Relaxed structures from a DFT study of one Kr atom in hydrogenated amorphous silicon nitride (SiN:H) with 20% H (modelled as Si44N62H26)

They can include metastable forms, forms that only their symmetry keeps from distorting, and reference structures, such as a clean host or a free molecule. Many lattices were held, and may come from another functional. Learned potentials proposed many of the starting structures, and made any amorphous part.

A cell of the film (26 H, 62 N and 44 Si atoms), relaxed in r2SCAN+rVV10:
132
Lattice="10.9457 0.0126 0.1342 0.0137 10.8447 -0.291 0.1327 -0.2902 11.6509" pbc="T T T"
Si 2.054 7.42 -0.036
Si 4.758 0.763 0.088
N 3.55 6.457 0.2
N 4.474 4.022 0.26
N 9.416 6.483 0.316
N 9.892 9.301 0.316
N 6.5 6.562 0.389
H 1.941 2.801 0.53
N 0.959 3.123 0.472
Si 6.114 3.35 0.548
H 10.774 9.798 0.499
Si 7.933 5.665 0.794
H 7.892 0.105 0.909
Si 0.085 1.72 1.037
Si 10.163 7.816 1.189
N 5.047 8.713 1.203
N 1.176 0.337 1.281
N 0.985 7.525 1.309
Si 3.809 5.251 1.409
H 1.743 4.271 1.624
N 4.647 0.593 1.799
Si 5.868 7.333 1.806
H 3.197 2.65 1.989
N 2.405 4.797 2.229
N 5.835 3.215 2.333
Si 4.44 9.918 2.3
H 9.098 2.155 2.428
H 7.514 8.782 2.388
N 7.735 5.297 2.484
N 5.032 5.913 2.509
H 9.513 7.722 2.494
Si 4.419 2.145 2.588
N 10.098 2.06 2.62
N 2.807 9.484 2.628
Si 1.517 10.628 2.577
Si 1.625 8.152 2.81
N 6.963 8.096 2.918
H 8.577 5.058 3.006
Si 6.204 4.753 3.137
N 0.428 9.371 3.086
H 0.175 5.013 3.536
Si 1.655 5.125 3.712
N 1.281 1.164 3.848
N 5.224 10.111 3.848
N 1.975 6.871 3.955
Si 10.499 1.447 4.195
N 3.99 1.828 4.233
H 9.474 7.457 4.3
Si 6.264 8.822 4.314
N 9.345 0.124 4.468
H 4.714 7.103 4.589
Si 10.392 9.593 4.55
Si 2.362 2.106 4.88
N 2.05 3.863 4.911
N 6.25 4.675 4.89
H 2.052 7.232 4.907
Si 5.175 0.809 4.972
N 6.736 1.542 4.984
N 9.701 8.124 5.035
N 5.531 7.46 5.097
N 7.35 9.525 5.418
Si 7.942 0.322 5.506
H 8.874 4.297 5.483
Si 6.778 3.184 5.691
H 1.476 4.012 5.749
N 10.685 2.006 5.844
N 8.436 3.461 5.849
N 0.326 10.03 5.819
Si 6.337 6.179 5.915
H 3.091 9.63 5.933
Si 8.431 8.333 6.16
N 2.139 1.296 6.481
N 7.899 6.735 6.53
H 0.315 9.308 6.534
N 4.746 0.785 6.607
Si 0.504 0.77 6.713
Si 9.363 2.42 6.814
H 5.353 8.891 6.84
Si 3.25 0.061 6.947
H 9.939 5.239 7.017
N 8.44 0.92 7.056
N 6.084 3.183 7.319
H 2.947 6.444 7.252
N 5.586 5.922 7.427
N 8.927 9.058 7.612
Si 8.878 5.908 7.808
N 5.226 8.729 7.835
Si 5.257 1.809 7.925
H 9.879 3.062 8.014
H 1.032 5.309 8.031
N 3.118 6.672 8.235
Si 9.008 -0.146 8.339
Si 6.247 4.63 8.323
N 10.601 0.527 8.4
Si 4.786 7.169 8.368
H 8.562 8.56 8.425
H 7.782 2.395 8.506
N 3.352 -0.143 8.653
N 6.088 0.592 8.806
N 7.917 4.854 8.789
H 10.293 7.557 8.799
Si 5.02 10.129 8.787
N 4.091 2.418 9.101
Si 1.97 5.73 9.097
N 9.704 6.771 9.068
H 1.45 9.507 9.235
N 8.031 2.315 9.486
Si 2.936 1.252 9.587
N 1.349 1.931 9.598
N 8.369 10.543 9.734
N 5.335 4.725 9.752
Si 0.226 0.673 9.85
N 2.399 4.325 10.04
N 5.135 7.365 10.034
N 1.067 10.09 9.974
Si 7.162 0.976 10.074
Si 8.586 3.783 10.07
Si 4.03 3.739 10.192
N 10.349 4.201 10.242
N 1.096 6.579 10.351
Si 0.973 3.379 10.45
Si 10.401 5.973 10.456
N 5.277 9.934 10.498
Si 5.298 5.974 10.95
N 3.272 0.759 11.207
Si 4.636 8.532 11.192
N 2.912 8.695 11.293
Si 2.182 10.258 11.264
Si 9.127 10.371 11.308
N 6.227 1.524 11.437
N 10.213 0.916 11.462
N 7.76 3.876 11.627

A cell of the film with one added Kr (26 H, 1 Kr, 62 N and 44 Si atoms), relaxed in r2SCAN+rVV10:
133
Lattice="11.3956 -0.1484 0.1518 -0.1483 11.091 -0.0746 0.1514 -0.0749 10.7624" pbc="T T T"
N 1.532 4.745 0.128
N 7.662 5.654 0.193
Si 8.651 2.431 0.338
N 5.62 3.973 0.446
N 1.593 10.499 0.357
Si 3.832 7.235 0.527
N 6.027 10.246 0.458
H 2.599 10.48 0.521
N 9.855 1.223 0.551
Si 11.044 2.419 0.735
N 9.786 3.671 0.873
Si 6.662 6.898 0.946
N 7.264 1.718 1.041
H 3.627 5.922 1.143
N 0.72 7.421 1.089
Si 7.548 9.734 1.113
Si 0.723 9.268 1.254
N 10.553 9.879 1.335
Si 8.822 5.002 1.427
N 3.291 3.065 1.461
H 3.516 8.304 1.503
Si 1.715 3.87 1.599
N 7.62 8.127 1.686
N 0.714 2.439 1.884
Si 5.997 4.438 2.141
N 9.639 6.279 2.235
N 5.806 6.142 2.266
Si -0.024 6.432 2.339
N 8.07 10.775 2.435
H 5.088 0.213 2.457
N 7.718 4.254 2.562
N 0.638 4.851 2.566
Si 7.221 1.17 2.702
N 5.416 1.116 2.807
Si 9.77 10.366 2.812
Si 4.102 2.291 2.858
N 1.276 9.272 2.87
Si 8.692 7.587 2.983
H 1.657 10.175 3.127
Si 0.944 1.606 3.316
N 5.02 3.699 3.418
H 5.266 8.232 3.547
N 2.704 1.514 3.579
N 9.776 8.807 3.567
N 11.216 0.163 3.728
Si 5.856 6.94 3.822
N 0.177 7.047 3.909
Si 0.02 8.71 3.926
N 7.9 2.034 4.084
Si 0.146 4.197 4.112
Si 8.198 3.803 4.172
N 7.547 7.155 4.21
H 2.908 1.175 4.522
Kr 4.196 10.076 4.517
N 0.407 2.587 4.609
N 9.834 4.375 4.783
Si 5.289 4.371 5.002
N 1.445 4.925 5.013
N 4.883 6.108 5.068
H 7.888 6.729 5.069
N 6.999 4.402 5.291
Si 1.014 6.52 5.28
Si 10.854 10.9 5.346
N 9.305 0.034 5.44
N 0.208 9.461 5.459
Si 8.023 1.204 5.622
N 2.324 7.55 5.602
H 6.93 10.18 5.605
H 1.826 4.463 5.837
H 8.803 10.404 5.996
N 6.929 -0.033 6.178
Si 0.556 2.426 6.302
H 4.997 2.47 6.32
N 4.626 3.426 6.313
Si 3.774 6.785 6.261
Si 1.683 9.023 6.336
H 2.508 10.217 6.402
Si 10.155 4.91 6.469
N 0.197 0.766 6.668
N 11.202 6.323 6.696
H 1.958 2.616 6.765
N 7.809 2.446 6.888
H 4.309 0.009 6.966
Si 7.347 4.135 6.969
H 9.678 9.103 7.113
N 10.991 3.533 7.154
N 8.697 5.154 7.308
N 3.488 5.479 7.39
N 4.158 8.061 7.374
H 5.138 8.264 7.591
N 4.866 0.394 7.727
N 9.275 9.825 7.714
Si 6.287 10.866 7.731
Si 4.49 4.175 7.896
H 8.553 6.001 7.852
H 2.382 1.144 7.989
H 11.428 3.862 8.02
Si 0.099 7.349 8.019
N 1.477 8.438 7.968
Si 10.552 0.041 8.125
H 10.236 2.265 8.213
H 3.099 5.908 8.235
H 1.49 4.206 8.335
N 6.207 4.441 8.341
N 9.715 1.428 8.514
Si 8.134 1.948 8.499
H 10.327 7.993 8.464
N 6.545 9.294 8.517
Si 3.062 8.355 8.715
N 2.498 0.482 8.75
H 8.392 7.625 8.937
Si 8.244 9.097 8.892
N 7.108 0.744 9.068
Si 4.069 0.204 9.214
N 3.679 3.459 9.297
N 0.268 6.25 9.292
N 11.187 10.595 9.465
Si 1.953 3.584 9.558
N 3.988 9.595 9.588
N 8.124 3.143 9.705
H 10.818 5.592 9.702
Si 1.333 0.446 9.939
N 2.864 7.138 9.943
Si 6.95 4.356 9.984
Si 5.583 9.086 9.989
N 0.993 2.207 10.06
N 8.638 9.801 10.405
N 4.804 1.22 10.454
Si 1.418 6.372 10.527
Si 6.446 0.729 10.693
N 5.6 7.485 10.655
Si 4.423 2.902 10.779
Si 10.08 10.599 10.755

A cell of the film with one added Kr (26 H, 1 Kr, 62 N and 44 Si atoms), relaxed in r2SCAN+rVV10:
133
Lattice="11.3956 -0.1484 0.1518 -0.1483 11.091 -0.0746 0.1514 -0.0749 10.7624" pbc="T T T"
N 1.52 4.766 0.117
N 7.642 5.661 0.192
Si 8.629 2.438 0.401
N 5.61 3.977 0.448
N 1.585 10.54 0.379
Si 3.815 7.215 0.488
N 5.974 10.269 0.513
N 9.854 1.253 0.604
H 2.582 10.562 0.59
Si 11.041 2.451 0.751
N 9.774 3.683 0.91
Si 6.633 6.918 0.905
H 3.595 5.879 1.035
N 7.227 1.726 1.102
N 0.737 7.438 1.079
Si 7.512 9.778 1.134
Si 0.724 9.285 1.257
N 10.543 9.877 1.347
Si 8.809 5.016 1.427
N 3.296 3.073 1.483
H 3.493 8.25 1.498
Si 1.722 3.878 1.591
N 7.614 8.146 1.612
N 0.724 2.443 1.889
Si 5.971 4.465 2.136
N 5.706 6.179 2.204
N 9.666 6.292 2.175
Si -0.007 6.433 2.315
N 8.047 10.765 2.481
N 7.697 4.29 2.574
N 0.646 4.852 2.553
H 5.05 0.1 2.742
Si 7.195 1.144 2.753
Si 9.752 10.358 2.825
N 5.401 1.04 2.941
Si 4.106 2.248 2.88
Si 8.7 7.584 2.88
N 1.272 9.274 2.874
H 1.666 10.168 3.146
Si 0.953 1.57 3.302
N 5.037 3.678 3.419
N 2.717 1.386 3.531
N 9.758 8.788 3.554
N 11.187 0.162 3.74
H 5.25 8.339 3.7
Si 5.812 6.969 3.76
N 0.179 7.036 3.89
Si 0.005 8.697 3.913
N 7.54 7.023 3.993
N 7.902 2.027 4.105
Si 0.172 4.173 4.094
Si 8.205 3.787 4.173
H 2.956 0.903 4.402
N 0.466 2.568 4.596
H 7.889 6.395 4.708
N 9.855 4.345 4.779
Si 5.312 4.371 5
N 1.481 4.907 4.976
N 4.886 6.104 5.021
Si 1.038 6.499 5.244
N 7.031 4.407 5.317
N 0.206 9.443 5.444
Si 10.834 10.874 5.356
N 9.279 -0.007 5.456
Si 8.008 1.179 5.64
N 2.35 7.53 5.553
H 6.829 10.177 5.61
H 1.849 4.453 5.81
H 8.762 10.357 5.995
H 2.655 10.171 6.083
N 6.876 -0.03 6.184
Si 3.799 6.797 6.237
Si 1.736 9.028 6.239
Si 0.616 2.381 6.285
H 4.984 2.472 6.313
N 4.639 3.437 6.312
Si 10.21 4.854 6.469
N 0.191 0.743 6.669
N 11.244 6.281 6.671
Kr 7.293 7.492 6.712
H 2.023 2.543 6.751
N 7.808 2.406 6.909
H 4.305 0.054 6.963
Si 7.381 4.093 6.988
N 11.077 3.493 7.129
H 9.617 9.143 7.184
N 4.143 8.11 7.34
N 8.789 5.006 7.384
N 3.546 5.512 7.396
H 5.104 8.341 7.589
N 4.843 0.441 7.739
H 0.104 3.972 7.849
N 9.241 9.88 7.78
Si 6.264 10.918 7.761
Si 4.511 4.18 7.896
N 1.485 8.499 7.89
H 2.366 1.174 7.994
H 8.71 5.77 8.045
Si 0.11 7.384 7.95
Si 10.55 0.067 8.152
H 10.251 2.299 8.202
H 3.182 5.956 8.246
H 1.512 4.246 8.326
N 6.23 4.424 8.347
H 10.295 7.99 8.328
N 9.741 1.469 8.542
Si 8.151 1.958 8.536
N 6.517 9.393 8.612
N 2.472 0.495 8.742
Si 3.045 8.392 8.685
Si 8.219 9.192 8.991
N 7.085 0.797 9.099
Si 4.041 0.228 9.219
H 8.411 7.742 9.188
N 3.68 3.476 9.299
N 0.25 6.33 9.272
N 11.178 10.617 9.497
Si 1.952 3.608 9.551
N 3.952 9.621 9.585
H 10.777 5.714 9.687
N 8.127 3.143 9.754
N 2.846 7.16 9.897
Si 1.325 0.473 9.952
Si 6.946 4.348 9.996
Si 5.538 9.129 10.026
N 0.987 2.236 10.064
N 4.774 1.23 10.474
Si 1.408 6.4 10.501
N 8.596 9.956 10.46
N 5.573 7.504 10.62
Si 6.418 0.745 10.729
Si 4.41 2.914 10.787
Si 10.08 10.645 10.794

A cell of the film with one added Kr (26 H, 1 Kr, 62 N and 44 Si atoms), relaxed in r2SCAN+rVV10:
133
Lattice="11.3956 -0.1484 0.1518 -0.1483 11.091 -0.0746 0.1514 -0.0749 10.7624" pbc="T T T"
Si 4.262 2.965 0.07
N 1.541 4.747 0.168
N 7.668 5.621 0.224
Si 3.944 7.145 0.324
Si 8.623 2.399 0.395
N 1.597 10.458 0.356
N 5.625 3.947 0.498
N 6.03 10.227 0.462
H 2.602 10.436 0.526
N 9.831 1.191 0.569
H 3.939 5.741 0.675
Si 11.025 2.38 0.768
N 9.765 3.629 0.932
Si 6.689 6.893 0.947
N 7.225 1.696 1.101
N 0.678 7.394 1.091
Si 7.55 9.722 1.116
H 3.622 8.173 1.336
Si 0.717 9.237 1.258
N 10.554 9.864 1.347
N 3.281 3.044 1.52
Si 8.806 4.97 1.468
Si 1.682 3.841 1.635
N 7.625 8.124 1.7
N 0.717 2.384 1.904
Si 5.992 4.447 2.185
N 5.833 6.177 2.3
N 9.604 6.264 2.262
Si 11.323 6.251 2.508
N 8.069 10.75 2.451
N 7.702 4.242 2.608
N 0.514 4.778 2.573
H 5.04 0.09 2.763
Si 7.2 1.122 2.754
Si 9.769 10.348 2.822
Si 4.102 2.24 2.916
N 1.291 9.232 2.871
N 5.4 1.029 2.95
Kr 2.982 6.287 3
Si 8.683 7.584 3.003
H 1.686 10.132 3.128
Si 0.949 1.562 3.342
N 5.023 3.676 3.457
N 2.71 1.41 3.603
N 9.779 8.794 3.578
N 11.215 0.128 3.744
H 5.193 8.293 3.761
N 0.145 7.024 3.929
Si 5.86 6.974 3.886
Si 0.022 8.691 3.927
N 7.9 2.01 4.11
Si 0.077 4.155 4.136
Si 8.183 3.775 4.21
N 7.547 7.184 4.245
H 2.938 0.962 4.495
N 0.4 2.553 4.625
N 9.801 4.342 4.834
Si 5.305 4.346 5.05
N 1.333 4.896 5.068
H 7.89 6.797 5.121
N 4.947 6.091 5.155
N 7.004 4.37 5.336
Si 0.955 6.501 5.324
Si 10.851 10.875 5.362
N 9.299 0.013 5.461
N 0.231 9.445 5.456
Si 8.017 1.183 5.645
N 2.313 7.482 5.634
H 6.886 10.166 5.594
H 1.777 4.422 5.851
H 8.792 10.378 6.008
H 2.69 10.129 6.094
N 6.894 -0.043 6.164
Si 0.551 2.407 6.322
Si 3.785 6.755 6.301
Si 1.742 9.014 6.269
H 4.978 2.445 6.36
N 4.623 3.407 6.354
Si 10.142 4.893 6.517
N 0.203 0.742 6.683
N 11.15 6.346 6.732
H 1.952 2.608 6.784
N 7.804 2.415 6.925
H 4.306 0.031 6.968
Si 7.344 4.103 7.013
H 9.691 9.086 7.114
N 10.982 3.509 7.189
N 8.689 5.119 7.367
N 3.494 5.463 7.433
N 4.164 8.067 7.362
H 5.146 8.268 7.575
N 4.862 0.409 7.735
N 9.288 9.808 7.714
Si 6.28 10.872 7.729
Si 4.487 4.153 7.939
H 8.533 5.973 7.898
N 1.497 8.515 7.927
H 2.377 1.138 8.006
Si 0.116 7.402 8.028
Si 10.558 0.023 8.138
H 11.42 3.827 8.058
H 10.227 2.243 8.227
H 3.09 5.898 8.269
H 1.485 4.192 8.375
N 6.204 4.409 8.385
N 9.714 1.402 8.532
Si 8.134 1.921 8.537
H 10.371 8.052 8.546
N 6.558 9.299 8.488
Si 3.064 8.385 8.691
N 2.495 0.466 8.759
H 8.394 7.609 8.909
Si 8.248 9.081 8.88
N 7.091 0.73 9.096
Si 4.07 0.206 9.227
N 3.674 3.445 9.344
N 0.295 6.267 9.276
N 11.188 10.58 9.481
Si 1.949 3.572 9.599
N 4.011 9.591 9.582
H 10.805 5.684 9.695
N 8.115 3.106 9.753
N 2.847 7.133 9.875
Si 1.334 0.425 9.957
Si 6.947 4.324 10.024
Si 5.618 9.092 9.962
N 0.986 2.19 10.092
N 8.64 9.769 10.404
N 4.79 1.209 10.486
Si 1.419 6.371 10.532
N 5.712 7.473 10.55
Si 6.428 0.713 10.726
Si 10.076 10.573 10.762

A cell of the film with one added Kr (26 H, 1 Kr, 62 N and 44 Si atoms), relaxed in r2SCAN+rVV10:
133
Lattice="11.3956 -0.1484 0.1518 -0.1483 11.091 -0.0746 0.1514 -0.0749 10.7624" pbc="T T T"
N 1.475 4.784 0.098
N 7.647 5.705 0.227
Si 8.606 2.477 0.379
N 1.545 10.542 0.351
N 9.821 1.273 0.519
N 5.609 4.032 0.462
Si 3.792 7.248 0.531
N 6.015 10.269 0.473
Si 11.01 2.481 0.681
H 2.502 10.648 0.686
N 9.752 3.72 0.875
Si 6.631 6.927 0.984
N 7.226 1.76 1.096
H 3.598 5.929 1.139
N 0.68 7.453 1.077
Si 7.535 9.757 1.123
Si 0.684 9.291 1.236
N 10.517 9.907 1.335
N 3.277 3.181 1.445
Si 8.797 5.044 1.447
H 3.465 8.304 1.514
Si 1.686 3.925 1.566
N 7.588 8.158 1.714
N 0.646 2.521 1.849
Si 5.961 4.477 2.169
N 5.766 6.195 2.317
N 9.613 6.312 2.267
Si -0.046 6.463 2.34
N 8.052 10.796 2.443
H 5.076 0.124 2.561
N 7.692 4.284 2.571
N 0.653 4.903 2.56
Si 7.191 1.17 2.738
Si 4.079 2.242 2.765
Si 9.739 10.383 2.812
N 5.391 1.051 2.862
N 1.246 9.297 2.852
N 2.666 1.202 3.038
Si 8.663 7.621 3.008
H 1.558 10.225 3.097
Si 0.946 1.565 3.19
N 4.994 3.672 3.429
H 2.967 0.391 3.567
N 9.757 8.835 3.583
N 11.162 0.207 3.711
H 5.161 8.361 3.72
Si 5.807 7.034 3.856
N 0.169 7.075 3.905
Si 0.004 8.732 3.922
N 7.869 2.045 4.109
Si 0.21 4.171 4.083
Si 8.207 3.808 4.164
N 7.503 7.235 4.233
N 0.646 2.574 4.559
N 9.879 4.315 4.752
Si 5.317 4.415 4.995
N 1.475 4.939 4.991
N 4.884 6.139 5.076
H 7.826 6.795 5.093
N 7.032 4.451 5.277
Si 1.027 6.527 5.252
Si 10.996 -0.159 5.409
N 0.227 9.498 5.44
N 9.291 0.065 5.462
Kr 3.584 1.113 5.634
N 2.339 7.551 5.565
H 6.867 10.206 5.627
Si 7.993 1.225 5.656
H 1.858 4.495 5.824
H 8.781 10.424 5.997
N 6.904 -0.015 6.227
H 2.68 10.089 6.243
Si 0.622 2.429 6.277
Si 3.774 6.816 6.26
Si 1.716 9.023 6.286
H 5.254 2.656 6.443
N 4.761 3.55 6.387
Si 10.179 4.904 6.429
N 0.205 0.789 6.651
N 11.225 6.317 6.669
N 7.756 2.481 6.916
H 1.926 2.699 6.917
Si 7.34 4.187 6.973
N 11.011 3.526 7.089
H 9.638 9.16 7.099
H 4.25 10.748 7.155
N 8.73 5.163 7.287
N 3.457 5.519 7.384
N 4.17 8.085 7.382
H 5.153 8.257 7.61
N 9.253 9.864 7.732
H 0.068 3.995 7.801
H 8.61 6.021 7.82
Si 6.353 10.84 7.813
N 4.914 0.248 7.883
Si 4.515 4.287 7.936
N 1.497 8.465 7.928
H 2.469 1.192 8.04
Si 0.104 7.388 7.967
Si 10.537 0.092 8.112
H 10.202 2.315 8.057
H 2.999 5.935 8.199
H 1.473 4.286 8.325
H 10.348 8.066 8.341
N 6.229 4.552 8.378
N 9.714 1.496 8.458
Si 8.128 1.99 8.525
N 6.578 9.261 8.569
Si 3.061 8.366 8.722
N 2.52 0.495 8.778
Si 8.275 9.081 8.925
H 8.474 7.616 8.962
N 7.149 0.762 9.125
Si 4.063 0.178 9.327
N 3.676 3.523 9.295
N 0.22 6.328 9.276
Si 1.938 3.634 9.532
N 11.164 10.64 9.458
N 8.091 3.178 9.735
H 10.772 5.655 9.656
N 3.965 9.564 9.666
Si 1.313 0.489 9.926
N 2.834 7.142 9.935
N 0.976 2.251 10.02
Si 6.948 4.418 10.01
Si 5.577 9.085 10.021
N 8.635 9.811 10.426
N 4.793 1.267 10.506
Si 1.372 6.41 10.508
Si 6.436 0.76 10.73
N 5.573 7.492 10.687
Si 4.41 2.971 10.777
Si 10.06 10.642 10.754

A cell of the film with one added Kr (26 H, 1 Kr, 62 N and 44 Si atoms), relaxed in r2SCAN+rVV10:
133
Lattice="11.4759 -0.229 0.0506 -0.2291 11.1888 0.0693 0.0506 0.0698 11.2441" pbc="T T T"
N 0.89 3.973 0.117
Si 1.27 8.44 0.08
N 10.539 1.557 0.311
H 2.887 1.747 0.271
Si 6.819 8.452 0.337
N 8.278 9.409 0.339
Kr 5.36 4.025 0.377
N 1.107 6.793 0.516
N 5.55 9.637 0.543
H 0.175 9.273 0.616
H 8.762 3.972 0.707
N 2.812 8.965 0.705
N 9.765 4.133 0.831
N 2.567 1.907 1.223
H 6.102 6.592 1.443
Si 1.484 3.23 1.546
H 5.018 1.108 1.666
N 6.622 7.432 1.68
Si 10.384 1.199 1.953
Si 8.786 9.702 2.032
Si 1.237 6.27 2.142
N 4.64 0.347 2.239
Si 5.485 10.125 2.254
N 1.971 4.689 2.363
Si 9.877 4.869 2.391
Si 2.832 8.985 2.444
N 10.265 10.642 2.365
Si 2.925 0.758 2.475
H 9.064 1.592 2.502
N 0.194 2.395 2.509
N 8.27 5.554 2.71
N 11.069 6.123 2.722
N 9.063 8.184 2.766
N 1.81 10.417 2.79
H 4.855 6.303 2.914
Si 7.719 7.153 2.922
N 7.194 10.196 2.871
H 2.724 4.65 3.047
N 2.202 7.444 2.978
N 4.489 8.96 3.089
Si 0.141 10.421 3.449
Si 10.314 7.397 3.657
N 2.457 1.821 3.789
Si 5.137 7.455 3.802
Si 0.779 2.033 4.046
N 9.737 3.987 3.961
H 4.715 0.783 4.242
Si 8.532 5.153 4.342
N 6.779 7.343 4.418
N 11.178 8.717 4.358
H 7.303 1.687 4.523
N 0.366 0.448 4.642
Si 2.534 7.231 4.637
Si 7.422 10.607 4.597
N 6.834 0.852 4.866
N 9.491 6.523 4.898
N 9.215 -0.063 4.983
H 9.722 10.432 5.058
N 4.377 0.778 5.207
H 5.423 4.838 5.21
H 7.407 4.778 5.171
N 4.16 7.079 5.154
N 0.464 3.249 5.256
N 1.748 5.867 5.321
Si 3.053 1.732 5.381
N 2.067 8.719 5.358
Si 10.28 3.576 5.53
N 3.28 3.393 5.793
Si 1.771 4.22 5.831
Si 0.459 8.809 5.887
H 2.756 9.072 6.016
N 6.997 9.548 5.953
N 8.914 2.644 6.096
Si 7.094 7.835 6.118
Si 5.725 1.115 6.152
Si 4.82 4.014 6.273
Si 0.576 0.388 6.371
Si 9.209 0.979 6.351
Si 9.909 6.417 6.54
N 2.044 1.174 6.641
N 5.981 2.775 6.629
Si 4.329 6.797 6.834
N -0.037 7.406 6.781
N 10.32 4.739 6.886
Si 1.377 6.46 6.91
Si 7.62 3.291 7.111
H 7.504 4.755 7.138
N 8.443 7.161 7.065
N 0.338 9.986 7.083
N 10.713 0.894 7.179
N 5.786 7.557 7.341
N 5.498 -0.002 7.505
N 7.963 0.616 7.453
N 1.431 4.743 7.538
N 4.316 5.159 7.484
N 2.788 7.308 7.499
Si 6.803 10.382 7.48
H 2.265 1.476 7.586
H 8.219 7.166 8.06
Si 11.189 4.297 8.374
Si 2.98 4.796 8.551
H 4.365 1.971 8.697
N 7.962 2.907 8.761
Si 0.223 9.733 8.813
Si 10.786 1.065 8.885
N 7.178 9.456 8.896
Si 5.044 0.707 9.032
Si 5.967 8.148 8.968
Si 7.914 1.243 9.077
H 3.107 3.451 9.128
N 10.89 2.785 9.23
Si 2.813 7.642 9.161
N 0.599 0.208 9.308
N 10.128 8.959 9.39
H 7.672 3.585 9.457
H 10.08 7.946 9.537
N 9.302 0.358 9.623
N 11.237 5.423 9.582
N 4.326 8.395 9.589
N 1.441 8.675 9.587
N 2.613 5.968 9.754
H 2.773 11.103 9.818
Si 8.726 9.837 9.892
N 6.496 0.921 9.963
N 3.739 11.063 10.152
H 0.774 0.301 10.313
N 6.781 7.373 10.267
Si 1.076 5.629 10.58
H 6.421 6.478 10.592
H 6.54 0.243 10.729
Si 4.122 9.557 10.903
H 9.945 1.058 10.988
Si 10.854 3.236 10.971

A cell of the film with one added Kr (26 H, 1 Kr, 62 N and 44 Si atoms), relaxed in r2SCAN+rVV10:
133
Lattice="11.4759 -0.229 0.0506 -0.2291 11.1888 0.0693 0.0506 0.0698 11.2441" pbc="T T T"
N 0.965 3.945 0.104
Si 1.26 8.42 0.082
N 10.62 1.497 0.296
H 2.94 1.752 0.296
N 8.242 9.402 0.335
Si 6.742 8.502 0.369
N 1.148 6.768 0.52
H 0.146 9.219 0.634
N 5.504 9.7 0.566
N 2.791 8.985 0.702
H 8.876 3.747 0.835
N 9.859 4.028 0.903
N 2.605 1.911 1.244
H 6.119 6.595 1.441
Si 1.52 3.222 1.561
H 5.024 1.147 1.74
N 6.601 7.45 1.702
Si 10.415 1.177 1.941
Si 8.777 9.695 2.029
Si 1.253 6.266 2.15
N 4.644 0.374 2.293
Si 5.468 10.153 2.276
H 9.08 1.587 2.445
N 1.977 4.684 2.387
Si 9.914 4.853 2.413
Si 2.826 8.992 2.443
N 10.264 10.627 2.368
Si 2.927 0.761 2.498
N 0.218 2.373 2.51
N 8.291 5.545 2.69
N 11.082 6.126 2.72
N 9.064 8.178 2.763
N 1.808 10.421 2.797
H 4.832 6.303 2.905
Si 7.723 7.143 2.917
N 7.189 10.197 2.867
N 2.203 7.452 2.98
H 2.724 4.647 3.077
N 4.48 8.97 3.09
Si 0.142 10.415 3.455
Si 10.314 7.392 3.656
N 2.456 1.817 3.807
Si 5.135 7.457 3.783
N 9.747 3.979 3.972
Si 0.781 2.025 4.056
H 4.697 0.758 4.249
Si 8.53 5.14 4.329
N 6.775 7.33 4.41
N 11.175 8.712 4.361
H 7.299 1.692 4.52
Si 2.532 7.24 4.638
Si 7.421 10.612 4.588
N 0.367 0.44 4.651
N 6.829 0.854 4.856
N 9.492 6.504 4.889
N 9.217 -0.065 4.969
H 9.721 10.427 5.037
H 7.395 4.759 5.139
N 4.159 7.088 5.143
N 4.366 0.75 5.218
H 5.419 4.837 5.163
N 0.469 3.246 5.26
N 1.746 5.869 5.315
Si 3.056 1.725 5.394
N 2.063 8.729 5.357
Si 10.288 3.574 5.544
N 3.289 3.39 5.78
Si 1.785 4.219 5.818
Si 0.456 8.807 5.89
N 6.978 9.549 5.929
H 2.752 9.083 6.015
Si 5.72 1.112 6.142
N 8.923 2.635 6.1
Si 7.079 7.841 6.101
Si 4.828 4.021 6.237
Si 9.221 0.968 6.343
Si 0.581 0.383 6.379
Si 9.906 6.415 6.533
N 5.98 2.777 6.59
N 2.046 1.175 6.656
Si 4.324 6.808 6.82
N -0.041 7.402 6.776
N 10.336 4.739 6.899
Si 1.369 6.447 6.911
N 8.444 7.193 7.031
Si 7.614 3.278 7.089
H 7.517 4.743 7.115
N 0.331 9.982 7.088
N 10.721 0.899 7.18
N 5.767 7.589 7.338
N 7.989 0.572 7.437
N 5.509 0.009 7.51
N 1.466 4.726 7.525
N 4.34 5.168 7.45
N 2.776 7.302 7.489
Si 6.803 10.372 7.459
H 2.248 1.5 7.598
H 8.238 7.286 8.024
Si 11.242 4.29 8.374
Si 3.024 4.81 8.538
H 4.405 2.007 8.67
N 7.902 2.856 8.732
Si 0.209 9.73 8.817
Si 10.786 1.063 8.886
N 7.177 9.448 8.882
Si 5.046 0.732 9.032
Si 5.894 8.222 8.954
Si 7.908 1.203 9.055
H 3.156 3.471 9.125
Si 2.798 7.671 9.144
N 10.902 2.787 9.239
N 0.596 0.203 9.308
H 7.431 3.438 9.413
N 10.113 8.957 9.395
N 11.376 5.434 9.55
N 4.253 8.523 9.527
N 9.302 0.35 9.625
H 10.086 7.947 9.559
N 1.408 8.662 9.591
N 2.7 5.983 9.756
H 2.751 11.185 9.818
Si 8.709 9.831 9.894
N 6.5 0.906 9.965
Kr 8.484 5.551 9.969
N 3.711 11.145 10.171
H 0.764 0.296 10.314
N 6.522 7.466 10.335
Si 1.169 5.607 10.58
H 6.528 0.241 10.742
H 6.032 6.633 10.651
Si 4.079 9.622 10.899
H 9.999 1.02 10.979
Si 10.932 3.183 10.991
